Relaxed point defects in Ru5Rh (Cm)

Each is one defect in a periodic cell, named by the atoms that it adds and removes. Nearby atoms may have rearranged, and its site needn't be the most stable one. Unless it was free, the lattice is the bulk crystal's, which may come from another functional.

Cr in place of one Ru atom (CrRh10Ru49, net moment 0.8 μB), relaxed in r2SCAN:
60
Lattice="-9.743 0 -0.004 -3.3776 6.7565 -6.1633 -6.7552 0 -12.3267" pbc="T T T"
Rh -11.665 5.41 -16.771
Ru -9.038 5.406 -16.422
Ru -15.386 2.702 -14.695
Ru -10.512 4.055 -14.695
Ru -15.384 5.413 -14.698
Ru -12.768 2.702 -14.373
Ru -7.899 4.053 -14.375
Ru -12.768 5.412 -14.372
Ru -14.269 1.351 -12.68
Ru -9.4 2.7 -12.677
Ru -14.265 4.055 -12.684
Ru -9.394 5.407 -12.683
Ru -6.767 0 -12.321
Ru -11.628 1.352 -12.327
Ru -6.758 2.703 -12.332
Ru -11.63 4.054 -12.332
Ru -6.759 5.407 -12.326
Rh -13.121 0 -10.608
Rh -8.287 1.346 -10.608
Rh -13.138 2.7 -10.611
Rh -8.272 4.051 -10.609
Rh -13.141 5.405 -10.611
Cr -10.521 0 -10.269
Ru -5.661 1.351 -10.259
Ru -10.534 2.7 -10.268
Ru -5.661 4.052 -10.262
Ru -10.532 5.406 -10.261
Ru -7.135 0 -8.532
Ru -12.006 1.343 -8.535
Ru -7.134 2.702 -8.532
Ru -12.008 4.054 -8.531
Ru -7.135 5.406 -8.53
Ru -4.51 0 -8.216
Ru -9.39 1.345 -8.209
Ru -4.522 2.704 -8.211
Ru -9.391 4.055 -8.21
Ru -4.518 5.404 -8.208
Ru -10.887 0 -6.524
Ru -6.017 1.35 -6.52
Ru -10.887 2.702 -6.521
Ru -6.022 4.056 -6.513
Ru -10.892 5.406 -6.516
Ru -8.251 0 -6.172
Ru -3.382 1.349 -6.163
Ru -8.252 2.702 -6.169
Ru -3.381 4.053 -6.168
Ru -8.25 5.405 -6.164
Rh -4.89 0 -4.446
Rh -9.763 1.351 -4.448
Rh -4.894 2.706 -4.445
Rh -9.76 4.056 -4.448
Ru -2.283 0 -4.1
Ru -7.154 1.351 -4.098
Ru -2.283 2.704 -4.098
Ru -7.157 4.056 -4.105
Ru -8.629 0 -2.366
Ru -3.757 1.351 -2.367
Ru -6.015 0 -2.044
Ru -1.14 1.352 -2.044
Ru -2.638 0 -0.348

Cr in place of one Rh atom (CrRh9Ru50, net moment 0.6 μB), relaxed in r2SCAN:
60
Lattice="-9.743 0 -0.004 -3.3776 6.7565 -6.1633 -6.7552 0 -12.3267" pbc="T T T"
Rh -11.642 5.41 -16.771
Ru -9.009 5.415 -16.426
Ru -15.384 2.709 -14.699
Ru -10.507 4.056 -14.689
Ru -15.386 5.404 -14.707
Ru -12.769 2.702 -14.371
Ru -7.893 4.058 -14.373
Ru -12.764 5.407 -14.374
Ru -14.26 1.341 -12.672
Ru -9.389 2.703 -12.676
Ru -14.259 4.055 -12.676
Ru -9.393 5.408 -12.681
Ru -6.755 0.003 -12.326
Ru -11.642 1.343 -12.317
Ru -16.494 2.703 -12.334
Ru -11.625 4.057 -12.327
Ru -16.495 5.407 -12.334
Cr -13.14 0.003 -10.612
Rh -8.265 1.352 -10.608
Rh -13.132 2.69 -10.605
Rh -8.265 4.056 -10.607
Rh -13.139 5.418 -10.609
Ru -10.559 0.002 -10.258
Ru -5.632 1.346 -10.263
Ru -10.527 2.703 -10.264
Ru -5.651 4.053 -10.26
Ru -10.532 5.406 -10.26
Ru -7.118 0.002 -8.536
Ru -12.008 1.357 -8.544
Ru -7.129 2.705 -8.526
Ru -12.007 4.052 -8.536
Ru -7.13 5.41 -8.528
Ru -14.245 0.002 -8.235
Ru -9.386 1.354 -8.21
Ru -4.515 2.703 -8.21
Ru -9.391 4.059 -8.207
Ru -4.517 5.409 -8.203
Ru -10.885 0.002 -6.52
Ru -6.015 1.354 -6.517
Ru -10.882 2.706 -6.512
Ru -6.011 4.058 -6.513
Ru -10.883 5.42 -6.508
Ru -8.247 0.002 -6.174
Ru -13.117 1.354 -6.17
Ru -8.247 2.704 -6.164
Ru -13.116 4.058 -6.17
Ru -8.264 5.418 -6.154
Rh -4.89 0.002 -4.444
Rh -9.762 1.343 -4.446
Rh -4.887 2.706 -4.444
Rh -9.754 4.07 -4.441
Ru -2.285 0.002 -4.097
Ru -7.154 1.355 -4.097
Ru -2.274 2.708 -4.097
Ru -7.15 4.058 -4.101
Ru -8.624 0.002 -2.365
Ru -3.752 1.351 -2.365
Ru -6.011 0.003 -2.041
Ru -1.139 1.352 -2.04
Ru -2.651 0.002 -0.344

Sr in place of one Ru atom (Rh10Ru49Sr), relaxed in r2SCAN:
60
Lattice="-9.743 0 -0.004 -3.3776 6.7565 -6.1633 -6.7552 0 -12.3267" pbc="T T T"
Rh -11.579 5.344 -16.78
Ru -9.031 5.392 -16.41
Ru -15.405 2.697 -14.691
Ru -10.489 4.048 -14.696
Ru -15.457 5.351 -14.615
Ru -12.767 2.697 -14.387
Ru -7.92 4.036 -14.368
Ru -12.719 5.357 -14.282
Ru -14.295 1.357 -12.681
Ru -9.404 2.673 -12.663
Ru -14.272 4.049 -12.664
Ru -9.392 5.408 -12.679
Ru -11.682 1.398 -12.419
Ru -16.497 2.715 -12.352
Ru -6.773 0 -12.319
Ru -11.628 4.042 -12.333
Ru -6.765 5.413 -12.296
Rh -13.229 0 -10.631
Rh -8.201 1.413 -10.617
Rh -13.122 2.683 -10.598
Rh -8.258 4.062 -10.617
Rh -13.141 5.406 -10.618
Sr -10.508 0 -10.269
Ru -10.53 2.817 -10.272
Ru -5.653 4.044 -10.26
Ru -10.53 5.4 -10.255
Ru -5.653 1.365 -10.247
Ru -7.123 5.402 -8.554
Ru -7.142 0 -8.54
Ru -12.079 1.405 -8.451
Ru -7.111 2.708 -8.533
Ru -12.027 4.059 -8.528
Ru -4.512 0 -8.212
Ru -4.543 2.721 -8.204
Ru -9.389 4.059 -8.224
Ru -14.246 5.395 -8.229
Ru -9.341 1.399 -8.119
Ru -10.894 0 -6.539
Ru -6.014 1.349 -6.516
Ru -10.894 2.707 -6.501
Ru -6.027 4.083 -6.499
Ru -10.917 5.4 -6.518
Ru -8.304 5.358 -6.255
Ru -8.245 0 -6.176
Ru -8.251 2.714 -6.17
Ru -13.119 4.041 -6.188
Ru -3.387 1.343 -6.133
Rh -9.764 1.35 -4.454
Rh -4.881 2.694 -4.453
Rh -4.893 0 -4.449
Rh -9.744 4.074 -4.434
Ru -2.279 0 -4.11
Ru -7.153 1.357 -4.091
Ru -2.275 2.713 -4.096
Ru -7.152 3.94 -4.109
Ru -8.628 0 -2.375
Ru -3.746 1.355 -2.391
Ru -10.869 1.361 -2.065
Ru -6.026 0 -2.043
Ru -2.586 0 -0.466

Sr in place of one Rh atom (Rh9Ru50Sr), relaxed in r2SCAN:
60
Lattice="-9.743 0 -0.004 -3.3776 6.7565 -6.1633 -6.7552 0 -12.3267" pbc="T T T"
Rh -11.647 5.396 -16.785
Ru -9.119 5.332 -16.399
Ru -15.385 2.719 -14.701
Ru -10.516 4.041 -14.675
Ru -15.342 5.364 -14.631
Ru -12.76 2.705 -14.386
Ru -7.892 4.093 -14.392
Ru -12.746 5.397 -14.373
Ru -14.305 1.402 -12.766
Ru -9.364 2.719 -12.689
Ru -14.265 4.057 -12.668
Ru -9.409 5.398 -12.659
Ru -11.565 1.412 -12.404
Ru -16.475 0.002 -12.313
Ru -6.774 2.707 -12.321
Ru -11.603 4.063 -12.325
Ru -6.764 5.405 -12.31
Sr -13.15 0.002 -10.624
Rh -8.27 1.366 -10.622
Rh -13.132 2.793 -10.614
Rh -8.272 4.053 -10.606
Rh -13.141 5.436 -10.613
Ru -10.549 2.676 -10.278
Ru -10.527 5.411 -10.258
Ru -10.406 0.002 -10.234
Ru -5.741 1.429 -10.236
Ru -5.655 4.061 -10.246
Ru -7.12 5.41 -8.554
Ru -7.119 0.002 -8.538
Ru -11.964 1.397 -8.467
Ru -7.139 2.72 -8.511
Ru -12.007 4.042 -8.537
Ru -9.368 1.364 -8.209
Ru -4.514 2.668 -8.229
Ru -9.382 4.056 -8.223
Ru -4.519 5.415 -8.205
Ru -4.562 0.002 -8.104
Ru -10.927 5.36 -6.602
Ru -10.877 0.002 -6.517
Ru -6.031 1.363 -6.495
Ru -10.887 2.704 -6.504
Ru -5.987 4.042 -6.526
Ru -8.245 0.002 -6.169
Ru -8.226 2.698 -6.161
Ru -3.397 4.054 -6.158
Ru -8.187 5.349 -6.241
Ru -3.387 1.356 -6.147
Rh -9.755 3.968 -4.451
Rh -4.896 0.002 -4.435
Rh -9.763 1.326 -4.45
Rh -4.894 2.708 -4.442
Ru -2.294 0.002 -4.09
Ru -7.149 1.35 -4.095
Ru -2.278 2.7 -4.082
Ru -7.171 4.085 -4.115
Ru -8.633 0.002 -2.364
Ru -3.742 1.351 -2.391
Ru -6 0.002 -2.025
Ru -1.142 1.346 -2.042
Ru -2.648 0.002 -0.34

Co in place of one Ru atom (CoRh10Ru49, net moment 1.8 μB), relaxed in r2SCAN:
60
Lattice="-9.743 0 -0.004 -3.3776 6.7565 -6.1633 -6.7552 0 -12.3267" pbc="T T T"
Rh -11.643 5.416 -16.783
Ru -9.038 5.412 -16.433
Ru -15.387 2.702 -14.692
Ru -10.513 4.054 -14.695
Ru -15.381 5.406 -14.699
Ru -12.769 2.7 -14.37
Ru -7.904 4.064 -14.382
Ru -12.768 5.405 -14.374
Ru -14.28 1.338 -12.686
Ru -9.391 2.705 -12.683
Ru -14.269 4.052 -12.679
Ru -9.399 5.406 -12.68
Ru -11.627 1.35 -12.333
Ru -6.762 2.694 -12.33
Ru -11.63 4.054 -12.331
Ru -6.758 5.389 -12.33
Rh -13.141 0 -10.608
Rh -8.265 1.34 -10.619
Rh -13.139 2.702 -10.614
Rh -8.272 4.052 -10.604
Rh -13.14 5.406 -10.611
Ru -10.52 0 -10.269
Ru -5.66 1.345 -10.27
Ru -10.532 2.701 -10.263
Ru -5.655 4.062 -10.254
Ru -10.533 5.407 -10.26
Ru -7.129 0 -8.532
Ru -12.003 1.351 -8.535
Ru -7.136 2.703 -8.532
Ru -12.01 4.054 -8.529
Ru -7.134 5.408 -8.531
Ru -4.512 0 -8.205
Ru -9.391 1.352 -8.211
Ru -4.526 2.692 -8.218
Ru -9.392 4.056 -8.206
Ru -4.515 5.41 -8.203
Ru -10.891 0 -6.522
Ru -6.021 1.351 -6.517
Ru -10.892 2.705 -6.516
Ru -6.013 4.052 -6.52
Ru -10.902 5.419 -6.523
Ru -8.254 0 -6.168
Ru -3.381 1.368 -6.167
Ru -8.252 2.702 -6.167
Ru -3.384 4.063 -6.166
Ru -8.25 5.407 -6.169
Rh -9.762 4.055 -4.451
Rh -4.894 0 -4.448
Rh -9.762 1.351 -4.448
Rh -4.894 2.704 -4.441
Ru -2.287 0 -4.095
Ru -7.155 1.35 -4.097
Ru -2.277 2.694 -4.091
Ru -7.154 4.055 -4.1
Ru -3.757 1.349 -2.367
Ru -8.626 0 -2.348
Ru -6.018 0 -2.043
Ru -1.138 1.346 -2.04
Ru -2.639 0 -0.34
Co -0.011 0 -0.006

Co in place of one Rh atom (CoRh9Ru50, net moment 1.9 μB), relaxed in r2SCAN:
60
Lattice="-9.743 0 -0.004 -3.3776 6.7565 -6.1633 -6.7552 0 -12.3267" pbc="T T T"
Rh -11.645 5.408 -16.773
Ru -9.014 5.418 -16.422
Ru -15.382 2.699 -14.693
Ru -10.51 4.056 -14.696
Ru -15.392 5.408 -14.714
Ru -12.77 2.702 -14.371
Ru -7.893 4.052 -14.373
Ru -12.769 5.406 -14.375
Ru -14.261 1.341 -12.67
Ru -9.398 2.701 -12.679
Ru -14.271 4.057 -12.686
Ru -9.395 5.406 -12.684
Ru -11.641 1.336 -12.312
Ru -6.758 2.702 -12.328
Ru -11.631 4.056 -12.333
Ru -6.758 5.407 -12.331
Co -13.141 0 -10.614
Rh -8.268 1.349 -10.609
Rh -13.14 2.694 -10.609
Rh -8.27 4.054 -10.609
Rh -13.143 5.41 -10.61
Ru -10.551 0 -10.27
Ru -5.637 1.338 -10.259
Ru -10.535 2.705 -10.262
Ru -5.658 4.054 -10.264
Ru -10.531 5.406 -10.264
Ru -12.014 1.349 -8.55
Ru -7.125 0 -8.537
Ru -7.132 2.701 -8.533
Ru -12.004 4.058 -8.53
Ru -7.137 5.405 -8.525
Ru -4.515 0 -8.235
Ru -9.391 1.35 -8.211
Ru -4.516 2.705 -8.21
Ru -9.392 4.054 -8.208
Ru -4.521 5.407 -8.204
Ru -10.889 0 -6.523
Ru -6.018 1.35 -6.521
Ru -10.893 2.699 -6.522
Ru -6.02 4.055 -6.516
Ru -10.883 5.415 -6.507
Ru -8.252 0 -6.173
Ru -3.38 1.35 -6.168
Ru -8.253 2.701 -6.169
Ru -3.381 4.055 -6.164
Ru -8.263 5.421 -6.149
Rh -4.894 0 -4.445
Rh -9.765 1.346 -4.447
Rh -4.892 2.703 -4.445
Rh -9.762 4.062 -4.446
Ru -2.291 0 -4.097
Ru -7.154 1.351 -4.1
Ru -2.281 2.702 -4.1
Ru -7.157 4.051 -4.099
Ru -8.63 0 -2.366
Ru -3.759 1.351 -2.361
Ru -6.017 0 -2.045
Ru -1.143 1.349 -2.04
Ru -2.651 0 -0.346
Ru -0.002 0 -0.003
